Relaxed crystal structures

Ge5Te3SeS (R3m), relaxed in r2SCAN+rVV10:
{"group": "R3m", "cell": {"a": 4.048, "c": 52.553}, "sites": [["Ge", "3a", 0, 0, 0], ["Te", "3a", 0, 0, 0.6957], ["Ge", "3a", 0, 0, 0.4044], ["Te", "3a", 0, 0, 0.1], ["Ge", "3a", 0, 0, 0.8079], ["Se", "3a", 0, 0, 0.4988], ["Ge", "3a", 0, 0, 0.2044], ["Te", "3a", 0, 0, 0.9001], ["Ge", "3a", 0, 0, 0.6083], ["S", "3a", 0, 0, 0.2962]]}

Sn5Te3SeS (R3m), relaxed in r2SCAN+rVV10:
{"group": "R3m", "cell": {"a": 4.359, "c": 53.312}, "sites": [["Sn", "3a", 0, 0, 0], ["Te", "3a", 0, 0, 0.7007], ["Sn", "3a", 0, 0, 0.4047], ["Te", "3a", 0, 0, 0.1054], ["Sn", "3a", 0, 0, 0.8093], ["Se", "3a", 0, 0, 0.5052], ["Sn", "3a", 0, 0, 0.2051], ["Te", "3a", 0, 0, 0.9058], ["Sn", "3a", 0, 0, 0.6098], ["S", "3a", 0, 0, 0.3029]]}

Sb4Te4SeS (R-3m), relaxed in r2SCAN+rVV10:
{"group": "R-3m", "cell": {"a": 4.183, "c": 60.695}, "sites": [["S", "3a", 0, 0, 0], ["Se", "3b", 0, 0, 0.5], ["Sb", "6c", 0, 0, 0.6939], ["Te", "6c", 0, 0, 0.3892], ["Te", "6c", 0, 0, 0.1083], ["Sb", "6c", 0, 0, 0.8037]]}

Sn2Ge3Te3SeS (R3m), relaxed in r2SCAN+rVV10:
{"group": "R3m", "cell": {"a": 4.164, "c": 53.582}, "sites": [["Ge", "3a", 0, 0, 0], ["Te", "3a", 0, 0, 0.6945], ["Ge", "3a", 0, 0, 0.4004], ["Te", "3a", 0, 0, 0.0949], ["Ge", "3a", 0, 0, 0.8004], ["Te", "3a", 0, 0, 0.4949], ["Sn", "3a", 0, 0, 0.2049], ["S", "3a", 0, 0, 0.8961], ["Sn", "3a", 0, 0, 0.6021], ["Se", "3a", 0, 0, 0.2965]]}

Sn5Se4S (R3m), relaxed in r2SCAN+rVV10:
{"group": "R3m", "cell": {"a": 4.196, "c": 52.602}, "sites": [["Sn", "3a", 0, 0, 0], ["Se", "3a", 0, 0, 0.6965], ["Sn", "3a", 0, 0, 0.4011], ["Se", "3a", 0, 0, 0.0976], ["Sn", "3a", 0, 0, 0.8021], ["Se", "3a", 0, 0, 0.4986], ["Sn", "3a", 0, 0, 0.2031], ["Se", "3a", 0, 0, 0.8996], ["Sn", "3a", 0, 0, 0.604], ["S", "3a", 0, 0, 0.2975]]}

Sn5Se4S (R-3m), relaxed in optB86b-vdW:
{"group": "R-3m", "cell": {"a": 4.227, "c": 51.718}, "sites": [["Sn", "3a", 0, 0, 0], ["Sn", "6c", 0, 0, 0.1978], ["Sn", "6c", 0, 0, 0.4011], ["Se", "6c", 0, 0, 0.1016], ["Se", "6c", 0, 0, 0.2995], ["S", "3b", 0, 0, 0.5]]}

Pb4Te2SeS (R-3m), relaxed in r2SCAN+rVV10:
{"group": "R-3m", "cell": {"a": 4.436, "c": 43.372}, "sites": [["S", "3a", 0, 0, 0], ["Se", "3b", 0, 0, 0.5], ["Pb", "6c", 0, 0, 0.3699], ["Te", "6c", 0, 0, 0.7485], ["Pb", "6c", 0, 0, 0.127]]}

PbSn2Ge2Te3SeS (R3m), relaxed in r2SCAN+rVV10:
{"group": "R3m", "cell": {"a": 4.251, "c": 53.384}, "sites": [["Ge", "3a", 0, 0, 0], ["Te", "3a", 0, 0, 0.6951], ["Ge", "3a", 0, 0, 0.3979], ["Te", "3a", 0, 0, 0.0929], ["Sn", "3a", 0, 0, 0.8003], ["S", "3a", 0, 0, 0.4921], ["Pb", "3a", 0, 0, 0.1964], ["Se", "3a", 0, 0, 0.8934], ["Sn", "3a", 0, 0, 0.5971], ["Te", "3a", 0, 0, 0.2971]]}

Tl2SeS (P4/mbm), relaxed in r2SCAN+rVV10:
{"group": "P4/mbm", "cell": {"a": 7.902, "c": 6.952}, "sites": [["Tl", "4e", 0, 0, 0.2417], ["Tl", "4f", 0, 0.5, 0.2465], ["S", "4g", 0.1724, 0.6724, 0], ["Se", "4h", 0.3182, 0.8182, 0.5]]}

Tl4Te2SeS (Pmc21), relaxed in r2SCAN+rVV10:
{"group": "Pmc2_1", "cell": {"a": 7.131, "b": 8.27, "c": 8.218}, "sites": [["Tl", "4c", 0.2452, 0.778, 0], ["Tl", "4c", 0.248, 0.7556, 0.5018], ["S", "2a", 0, 0.925, 0.6618], ["Te", "2a", 0, 0.5625, 0.306], ["Se", "2b", 0.5, 0.9314, 0.325], ["Te", "2b", 0.5, 0.565, 0.6954]]}

KTl3Te2SeS (P21), relaxed in r2SCAN+rVV10:
{"group": "P2_1", "cell": {"a": 7.167, "b": 8.204, "c": 8.274, "beta": 89.77}, "sites": [["K", "2a", 0.2355, 0, 0.7833], ["Tl", "2a", 0.7439, 0.0124, 0.7773], ["Tl", "2a", 0.2483, 0.5067, 0.7556], ["Tl", "2a", 0.7529, 0.5096, 0.7558], ["S", "2a", 0.0016, 0.6678, 0.925], ["Te", "2a", 0.0006, 0.3114, 0.5649], ["Se", "2a", 0.5, 0.332, 0.931], ["Te", "2a", 0.5001, 0.7017, 0.5667]]}

KTl3Te2SeS (P21), relaxed in optB86b-vdW:
{"group": "P2_1", "cell": {"a": 7.177, "b": 8.178, "c": 8.289, "beta": 89.69}, "sites": [["K", "2a", 0.2373, 0, 0.7844], ["Tl", "2a", 0.7454, 0.0049, 0.7771], ["Tl", "2a", 0.2477, 0.5051, 0.7549], ["Tl", "2a", 0.7524, 0.5064, 0.7546], ["S", "2a", -0.0002, 0.6696, 0.9257], ["Te", "2a", 0.001, 0.306, 0.5602], ["Se", "2a", 0.4988, 0.3256, 0.9326], ["Te", "2a", 0.5005, 0.7027, 0.5619]]}

Tl4Te2SeS (Pmc21), relaxed in optB86b-vdW:
{"group": "Pmc2_1", "cell": {"a": 7.14, "b": 8.243, "c": 8.187}, "sites": [["Tl", "4c", 0.2455, 0.7772, 0], ["Tl", "4c", 0.2479, 0.7555, 0.5017], ["S", "2a", 0, 0.9281, 0.6664], ["Te", "2a", 0, 0.5569, 0.302], ["Se", "2b", 0.5, 0.9349, 0.3198], ["Te", "2b", 0.5, 0.5595, 0.6991]]}
